Relaxed structures from a DFT study of MeOH adsorbed on fluorinated wurtzite ZnO(10-10), with 11.9 F per nm²

They can include metastable forms and reference structures, such as a clean host or a free molecule. Learned potentials proposed many of the starting structures, and made any amorphous part.

A slab (CF32H4O49Zn64), relaxed in r2SCAN+rVV10 with the first 72 atoms held:
150
Lattice="12.9027 0 0 0 10.3924 0 0 0 30" pbc="T T F"
F 0.228 5.084 5
F 6.679 5.086 5.002
F 0.231 10.291 5
F 6.679 10.28 5.001
F 3.348 4.795 5.56
F 9.8 4.792 5.567
F 3.35 9.99 5.565
F 9.803 9.985 5.575
Zn 5.143 0.086 6.165
Zn 11.598 0.092 6.163
Zn 5.142 5.278 6.165
Zn 11.596 5.282 6.166
Zn 1.609 5.006 6.352
Zn 8.059 5.004 6.354
Zn 1.609 10.204 6.354
Zn 8.057 10.197 6.355
O 4.894 1.881 6.752
O 11.345 1.885 6.753
O 4.891 7.072 6.755
O 11.343 7.074 6.755
F 1.657 1.815 6.924
F 8.106 1.809 6.923
F 1.655 7.01 6.924
F 8.105 7.008 6.924
Zn 6.365 2.623 7.646
Zn 12.816 2.628 7.646
O 0.067 4.546 7.565
O 6.515 4.541 7.564
Zn 6.362 7.818 7.645
Zn 12.815 7.821 7.645
O 0.065 9.74 7.562
O 6.511 9.736 7.564
Zn 3.394 2.386 7.68
Zn 9.843 2.387 7.68
Zn 3.392 7.582 7.68
Zn 9.842 7.583 7.68
F 2.96 4.326 7.984
F 9.396 4.321 7.989
F 2.952 9.521 7.987
F 9.393 9.515 7.994
Zn 0.012 5.168 9.414
Zn 6.463 5.165 9.413
Zn 0.011 10.362 9.412
Zn 6.462 10.361 9.413
O 0.015 1.943 9.505
O 6.466 1.941 9.506
O 0.015 7.141 9.506
O 6.466 7.138 9.506
O 3.229 1.921 9.574
O 9.68 1.92 9.573
O 3.228 7.118 9.574
O 9.68 7.115 9.574
Zn 3.212 5.186 9.766
Zn 9.664 5.185 9.766
Zn 3.213 10.382 9.767
Zn 9.664 10.382 9.767
Zn 1.595 2.583 10.441
Zn 4.875 2.57 10.447
Zn 8.046 2.583 10.441
Zn 11.327 2.569 10.447
Zn 1.595 7.781 10.441
Zn 4.876 7.765 10.447
Zn 8.047 7.78 10.441
Zn 11.326 7.766 10.447
O 1.552 4.545 10.519
O 4.884 4.542 10.481
O 8.002 4.544 10.52
O 11.336 4.541 10.481
O 1.551 9.742 10.519
O 4.884 9.737 10.481
O 8.002 9.741 10.52
O 11.336 9.738 10.481
O 1.561 1.966 12.316
O 8.007 1.964 12.316
O 11.352 1.959 12.335
Zn 11.364 5.19 12.333
O 4.892 7.142 12.341
O 1.548 7.157 12.312
O 8 7.16 12.31
O 11.344 7.164 12.342
Zn 4.909 10.372 12.344
Zn 11.352 10.38 12.347
Zn 1.563 0.003 12.37
Zn 8.011 0.002 12.377
O 4.906 1.953 12.355
Zn 1.571 5.191 12.376
Zn 4.897 5.164 12.352
Zn 8.008 5.193 12.376
Zn 9.674 2.613 13.045
Zn 9.664 7.819 13.038
Zn 3.228 2.585 13.079
Zn 3.217 7.782 13.053
O 3.227 4.528 13.216
O 9.694 4.555 13.174
O 3.232 9.725 13.191
O 9.682 9.753 13.21
O 6.452 4.543 13.333
O 0.006 4.556 13.331
O 6.454 9.736 13.345
O 0.008 9.761 13.341
Zn 0.016 2.586 13.416
Zn 0.014 7.791 13.417
Zn 6.464 7.762 13.423
Zn 6.48 2.574 13.461
F 9.543 1.792 14.842
F 3.001 6.933 14.847
F 9.426 6.992 14.828
F 2.988 1.743 14.873
Zn 3.376 4.945 15.118
Zn 9.881 5.047 15.05
Zn 3.365 10.195 15.069
Zn 9.839 10.217 15.107
Zn 6.375 0.064 15.188
Zn 12.803 0.053 15.198
Zn 6.346 5.175 15.211
Zn 12.79 5.253 15.179
O 0.044 1.975 15.27
O 6.593 1.959 15.308
O 6.503 7.11 15.267
O 0.058 7.17 15.263
F 8.155 4.494 15.778
F 1.622 4.487 15.896
F 1.657 9.621 15.887
F 8.11 9.601 15.857
O 4.856 9.644 16.022
O 4.856 4.446 16.071
O 11.314 4.512 16.061
O 11.32 9.698 16.067
Zn 1.502 2.486 16.509
Zn 8.056 2.531 16.497
Zn 1.597 7.615 16.462
Zn 8.045 7.619 16.468
Zn 11.507 2.705 16.631
Zn 5.109 7.807 16.571
Zn 11.572 7.908 16.656
Zn 5.149 2.747 16.889
H 5.061 0.208 17.303
F 9.756 2.192 17.3
F 3.332 7.439 17.277
F 9.779 7.417 17.269
F 3.165 2.442 17.358
O 5.459 0.973 17.808
F 0.093 2.523 17.847
F 6.852 3.24 17.809
F 0.214 7.725 17.818
F 6.635 7.832 17.791
C 5.225 0.854 19.223
H 4.165 0.984 19.445
H 5.57 10.27 19.561
H 5.807 1.636 19.706

A slab (CF32H4O49Zn64), relaxed in r2SCAN+rVV10 with the first 72 atoms held:
150
Lattice="12.9027 0 0 0 10.3924 0 0 0 30" pbc="T T F"
F 0.228 5.084 5
F 6.679 5.086 5.002
F 0.231 10.291 5
F 6.679 10.28 5.001
F 3.348 4.795 5.56
F 9.8 4.792 5.567
F 3.35 9.99 5.565
F 9.803 9.985 5.575
Zn 5.143 0.086 6.165
Zn 11.598 0.092 6.163
Zn 5.142 5.278 6.165
Zn 11.596 5.282 6.166
Zn 1.609 5.006 6.352
Zn 8.059 5.004 6.354
Zn 1.609 10.204 6.354
Zn 8.057 10.197 6.355
O 4.894 1.881 6.752
O 11.345 1.885 6.753
O 4.891 7.072 6.755
O 11.343 7.074 6.755
F 1.657 1.815 6.924
F 8.106 1.809 6.923
F 1.655 7.01 6.924
F 8.105 7.008 6.924
Zn 6.365 2.623 7.646
Zn 12.816 2.628 7.646
O 0.067 4.546 7.565
O 6.515 4.541 7.564
Zn 6.362 7.818 7.645
Zn 12.815 7.821 7.645
O 0.065 9.74 7.562
O 6.511 9.736 7.564
Zn 3.394 2.386 7.68
Zn 9.843 2.387 7.68
Zn 3.392 7.582 7.68
Zn 9.842 7.583 7.68
F 2.96 4.326 7.984
F 9.396 4.321 7.989
F 2.952 9.521 7.987
F 9.393 9.515 7.994
Zn 0.012 5.168 9.414
Zn 6.463 5.165 9.413
Zn 0.011 10.362 9.412
Zn 6.462 10.361 9.413
O 0.015 1.943 9.505
O 6.466 1.941 9.506
O 0.015 7.141 9.506
O 6.466 7.138 9.506
O 3.229 1.921 9.574
O 9.68 1.92 9.573
O 3.228 7.118 9.574
O 9.68 7.115 9.574
Zn 3.212 5.186 9.766
Zn 9.664 5.185 9.766
Zn 3.213 10.382 9.767
Zn 9.664 10.382 9.767
Zn 1.595 2.583 10.441
Zn 4.875 2.57 10.447
Zn 8.046 2.583 10.441
Zn 11.327 2.569 10.447
Zn 1.595 7.781 10.441
Zn 4.876 7.765 10.447
Zn 8.047 7.78 10.441
Zn 11.326 7.766 10.447
O 1.552 4.545 10.519
O 4.884 4.542 10.481
O 8.002 4.544 10.52
O 11.336 4.541 10.481
O 1.551 9.742 10.519
O 4.884 9.737 10.481
O 8.002 9.741 10.52
O 11.336 9.738 10.481
O 4.89 1.942 12.338
O 1.549 1.958 12.311
O 7.999 1.964 12.309
O 11.343 1.969 12.342
Zn 4.905 5.176 12.343
Zn 11.354 5.185 12.346
O 1.562 7.159 12.314
O 8.006 7.162 12.317
O 11.352 7.155 12.332
Zn 11.366 10.388 12.331
Zn 1.569 5.197 12.373
Zn 8.008 5.201 12.376
O 4.906 7.149 12.356
Zn 1.575 10.384 12.379
Zn 4.893 10.356 12.354
Zn 8.004 10.39 12.375
Zn 9.663 2.627 13.031
Zn 9.675 7.811 13.04
Zn 3.216 2.579 13.058
Zn 3.227 7.777 13.084
O 3.237 4.522 13.201
O 9.681 4.561 13.208
O 3.229 9.72 13.227
O 9.692 9.753 13.169
O 6.451 4.538 13.343
O 0.009 4.564 13.339
O 6.45 9.739 13.337
O 0.005 9.752 13.329
Zn 0.015 2.595 13.415
Zn 6.461 2.563 13.418
Zn 0.016 7.781 13.412
Zn 6.478 7.771 13.465
F 3.002 1.727 14.848
F 9.421 1.802 14.823
F 9.566 6.996 14.842
F 2.974 6.924 14.866
Zn 9.883 10.252 15.041
Zn 3.376 4.994 15.08
Zn 9.843 5.021 15.104
Zn 3.38 10.127 15.135
Zn 12.784 0.06 15.175
Zn 12.807 5.246 15.197
Zn 6.372 5.264 15.178
Zn 6.338 10.376 15.213
O 6.495 1.92 15.265
O 0.056 1.976 15.261
O 6.61 7.15 15.308
O 0.03 7.17 15.263
F 8.156 9.711 15.78
F 1.66 4.417 15.879
F 8.112 4.405 15.855
F 1.612 9.695 15.89
O 4.87 4.476 16.057
O 11.321 4.505 16.069
O 4.865 9.641 16.09
O 11.307 9.709 16.056
Zn 1.6 2.414 16.461
Zn 8.05 2.416 16.454
Zn 1.474 7.691 16.505
Zn 8.07 7.747 16.462
Zn 5.114 2.627 16.579
Zn 11.49 7.899 16.622
Zn 11.577 2.715 16.657
Zn 5.126 7.969 16.98
F 3.338 2.248 17.272
F 9.782 2.221 17.263
F 9.745 7.386 17.304
F 3.14 7.704 17.326
H 4.983 5.457 17.351
F 0.218 2.522 17.816
F 6.651 2.623 17.789
F 0.069 7.718 17.843
F 6.871 8.422 17.804
O 5.248 6.202 17.96
H 7.249 5.569 18.119
C 6.374 5.775 18.747
H 6.111 4.863 19.283
H 6.614 6.573 19.441

A slab (CF32H4O49Zn64), relaxed in r2SCAN+rVV10 with the first 72 atoms held:
150
Lattice="12.9027 0 0 0 10.3924 0 0 0 30" pbc="T T F"
F 0.228 5.084 5
F 6.679 5.086 5.002
F 0.231 10.291 5
F 6.679 10.28 5.001
F 3.348 4.795 5.56
F 9.8 4.792 5.567
F 3.35 9.99 5.565
F 9.803 9.985 5.575
Zn 5.143 0.086 6.165
Zn 11.598 0.092 6.163
Zn 5.142 5.278 6.165
Zn 11.596 5.282 6.166
Zn 1.609 5.006 6.352
Zn 8.059 5.004 6.354
Zn 1.609 10.204 6.354
Zn 8.057 10.197 6.355
O 4.894 1.881 6.752
O 11.345 1.885 6.753
O 4.891 7.072 6.755
O 11.343 7.074 6.755
F 1.657 1.815 6.924
F 8.106 1.809 6.923
F 1.655 7.01 6.924
F 8.105 7.008 6.924
Zn 6.365 2.623 7.646
Zn 12.816 2.628 7.646
O 0.067 4.546 7.565
O 6.515 4.541 7.564
Zn 6.362 7.818 7.645
Zn 12.815 7.821 7.645
O 0.065 9.74 7.562
O 6.511 9.736 7.564
Zn 3.394 2.386 7.68
Zn 9.843 2.387 7.68
Zn 3.392 7.582 7.68
Zn 9.842 7.583 7.68
F 2.96 4.326 7.984
F 9.396 4.321 7.989
F 2.952 9.521 7.987
F 9.393 9.515 7.994
Zn 0.012 5.168 9.414
Zn 6.463 5.165 9.413
Zn 0.011 10.362 9.412
Zn 6.462 10.361 9.413
O 0.015 1.943 9.505
O 6.466 1.941 9.506
O 0.015 7.141 9.506
O 6.466 7.138 9.506
O 3.229 1.921 9.574
O 9.68 1.92 9.573
O 3.228 7.118 9.574
O 9.68 7.115 9.574
Zn 3.212 5.186 9.766
Zn 9.664 5.185 9.766
Zn 3.213 10.382 9.767
Zn 9.664 10.382 9.767
Zn 1.595 2.583 10.441
Zn 4.875 2.57 10.447
Zn 8.046 2.583 10.441
Zn 11.327 2.569 10.447
Zn 1.595 7.781 10.441
Zn 4.876 7.765 10.447
Zn 8.047 7.78 10.441
Zn 11.326 7.766 10.447
O 1.552 4.545 10.519
O 4.884 4.542 10.481
O 8.002 4.544 10.52
O 11.336 4.541 10.481
O 1.551 9.742 10.519
O 4.884 9.737 10.481
O 8.002 9.741 10.52
O 11.336 9.738 10.481
O 11.341 1.943 12.338
O 1.547 1.964 12.309
O 4.892 1.97 12.342
O 8 1.958 12.312
Zn 4.903 5.185 12.346
Zn 11.356 5.177 12.343
O 1.555 7.162 12.317
O 4.901 7.156 12.332
O 8.014 7.159 12.315
Zn 4.914 10.388 12.331
Zn 1.557 5.201 12.375
Zn 8.02 5.197 12.373
O 11.357 7.15 12.356
Zn 1.553 10.39 12.375
Zn 8.026 10.384 12.38
Zn 11.344 10.356 12.355
Zn 3.212 2.627 13.032
Zn 3.224 7.811 13.04
Zn 9.667 2.58 13.057
Zn 9.679 7.777 13.086
O 9.688 4.523 13.2
O 3.229 4.561 13.209
O 9.68 9.72 13.228
O 3.24 9.754 13.169
O 0 4.539 13.343
O 6.46 4.565 13.34
O -0.001 9.74 13.337
O 6.456 9.752 13.329
Zn 0.01 2.564 13.418
Zn 6.467 2.595 13.415
Zn 6.467 7.782 13.412
Zn 0.026 7.771 13.465
F 9.453 1.728 14.848
F 2.971 1.802 14.824
F 3.117 6.997 14.842
F 9.431 6.924 14.87
Zn 3.432 10.252 15.041
Zn 3.392 5.021 15.104
Zn 9.829 4.992 15.08
Zn 9.83 10.128 15.136
Zn 6.332 0.062 15.176
Zn 6.356 5.247 15.198
Zn 12.824 5.265 15.178
Zn 12.791 10.377 15.212
O 0.044 1.921 15.264
O 6.507 1.977 15.262
O 0.16 7.15 15.307
O 6.484 7.171 15.264
F 1.705 9.713 15.782
F 1.661 4.406 15.857
F 8.112 4.417 15.879
F 8.063 9.698 15.891
O 4.871 4.508 16.07
O 11.322 4.475 16.057
O 11.317 9.642 16.089
O 4.856 9.708 16.057
Zn 1.6 2.415 16.454
Zn 8.051 2.414 16.461
Zn 1.618 7.748 16.461
Zn 7.925 7.693 16.506
Zn 11.567 2.626 16.58
Zn 5.039 7.898 16.622
Zn 5.126 2.717 16.658
Zn 11.576 7.971 16.98
F 3.331 2.224 17.264
F 9.79 2.248 17.272
H 11.433 5.457 17.346
F 3.293 7.387 17.305
F 9.589 7.713 17.33
F 6.67 2.523 17.816
F 0.201 2.618 17.79
F 6.518 7.715 17.844
F 0.419 8.42 17.805
O 11.695 6.203 17.956
H 0.799 5.591 18.125
C 12.818 5.775 18.748
H 12.558 4.852 19.264
H 0.14 6.563 19.458

A slab (CF32H4O49Zn64), relaxed in r2SCAN+rVV10 with the first 72 atoms held:
150
Lattice="12.9027 0 0 0 10.3924 0 0 0 30" pbc="T T F"
F 0.228 5.084 5
F 6.679 5.086 5.002
F 0.231 10.291 5
F 6.679 10.28 5.001
F 3.348 4.795 5.56
F 9.8 4.792 5.567
F 3.35 9.99 5.565
F 9.803 9.985 5.575
Zn 5.143 0.086 6.165
Zn 11.598 0.092 6.163
Zn 5.142 5.278 6.165
Zn 11.596 5.282 6.166
Zn 1.609 5.006 6.352
Zn 8.059 5.004 6.354
Zn 1.609 10.204 6.354
Zn 8.057 10.197 6.355
O 4.894 1.881 6.752
O 11.345 1.885 6.753
O 4.891 7.072 6.755
O 11.343 7.074 6.755
F 1.657 1.815 6.924
F 8.106 1.809 6.923
F 1.655 7.01 6.924
F 8.105 7.008 6.924
Zn 6.365 2.623 7.646
Zn 12.816 2.628 7.646
O 0.067 4.546 7.565
O 6.515 4.541 7.564
Zn 6.362 7.818 7.645
Zn 12.815 7.821 7.645
O 0.065 9.74 7.562
O 6.511 9.736 7.564
Zn 3.394 2.386 7.68
Zn 9.843 2.387 7.68
Zn 3.392 7.582 7.68
Zn 9.842 7.583 7.68
F 2.96 4.326 7.984
F 9.396 4.321 7.989
F 2.952 9.521 7.987
F 9.393 9.515 7.994
Zn 0.012 5.168 9.414
Zn 6.463 5.165 9.413
Zn 0.011 10.362 9.412
Zn 6.462 10.361 9.413
O 0.015 1.943 9.505
O 6.466 1.941 9.506
O 0.015 7.141 9.506
O 6.466 7.138 9.506
O 3.229 1.921 9.574
O 9.68 1.92 9.573
O 3.228 7.118 9.574
O 9.68 7.115 9.574
Zn 3.212 5.186 9.766
Zn 9.664 5.185 9.766
Zn 3.213 10.382 9.767
Zn 9.664 10.382 9.767
Zn 1.595 2.583 10.441
Zn 4.875 2.57 10.447
Zn 8.046 2.583 10.441
Zn 11.327 2.569 10.447
Zn 1.595 7.781 10.441
Zn 4.876 7.765 10.447
Zn 8.047 7.78 10.441
Zn 11.326 7.766 10.447
O 1.552 4.545 10.519
O 4.884 4.542 10.481
O 8.002 4.544 10.52
O 11.336 4.541 10.481
O 1.551 9.742 10.519
O 4.884 9.737 10.481
O 8.002 9.741 10.52
O 11.336 9.738 10.481
O 1.563 1.963 12.315
O 8.006 1.966 12.317
O 11.352 1.959 12.332
Zn 11.365 5.192 12.331
O 4.889 7.138 12.339
O 1.548 7.154 12.311
O 7.998 7.16 12.309
O 11.342 7.166 12.342
Zn 4.905 10.373 12.343
Zn 11.354 10.381 12.346
Zn 1.569 0.001 12.373
Zn 8.008 0.004 12.376
O 4.906 1.954 12.356
Zn 1.575 5.188 12.38
Zn 4.892 5.16 12.354
Zn 8.004 5.194 12.375
Zn 9.675 2.615 13.04
Zn 9.662 7.823 13.032
Zn 3.228 2.581 13.086
Zn 3.216 7.775 13.057
O 3.228 4.524 13.228
O 9.691 4.557 13.17
O 3.236 9.719 13.2
O 9.681 9.757 13.209
O 6.45 4.543 13.337
O 0.005 4.556 13.328
O 6.451 9.735 13.343
O 0.009 9.76 13.339
Zn 0.016 2.586 13.412
Zn 0.015 7.791 13.415
Zn 6.461 7.76 13.418
Zn 6.478 2.575 13.465
F 9.568 1.801 14.842
F 3.001 6.924 14.848
F 9.421 6.998 14.824
F 2.978 1.727 14.869
Zn 9.882 5.055 15.041
Zn 3.379 4.932 15.136
Zn 3.376 10.188 15.079
Zn 9.842 10.217 15.105
Zn 6.371 0.068 15.179
Zn 12.807 0.051 15.198
Zn 6.339 5.181 15.212
Zn 12.782 5.257 15.176
O 0.031 1.974 15.263
O 6.61 1.954 15.308
O 6.495 7.117 15.264
O 0.055 7.172 15.262
F 8.155 4.516 15.783
F 1.611 4.501 15.891
F 1.66 9.612 15.879
F 8.112 9.602 15.857
O 4.865 4.445 16.089
O 11.306 4.511 16.056
O 4.869 9.671 16.056
O 11.322 9.703 16.07
Zn 1.473 2.496 16.506
Zn 8.068 2.551 16.463
Zn 1.599 7.609 16.461
Zn 8.05 7.611 16.454
Zn 11.489 2.701 16.622
Zn 5.114 7.822 16.58
Zn 11.577 7.912 16.658
Zn 5.124 2.774 16.98
H 4.981 0.26 17.346
F 9.743 2.189 17.305
F 3.137 2.516 17.329
F 3.338 7.443 17.272
F 9.782 7.42 17.264
F 0.066 2.518 17.844
F 6.869 3.222 17.806
F 0.218 7.718 17.816
F 6.65 7.816 17.79
O 5.242 1.006 17.956
H 7.247 0.389 18.13
C 6.363 0.577 18.75
H 6.1 10.049 19.27
H 6.588 1.368 19.457
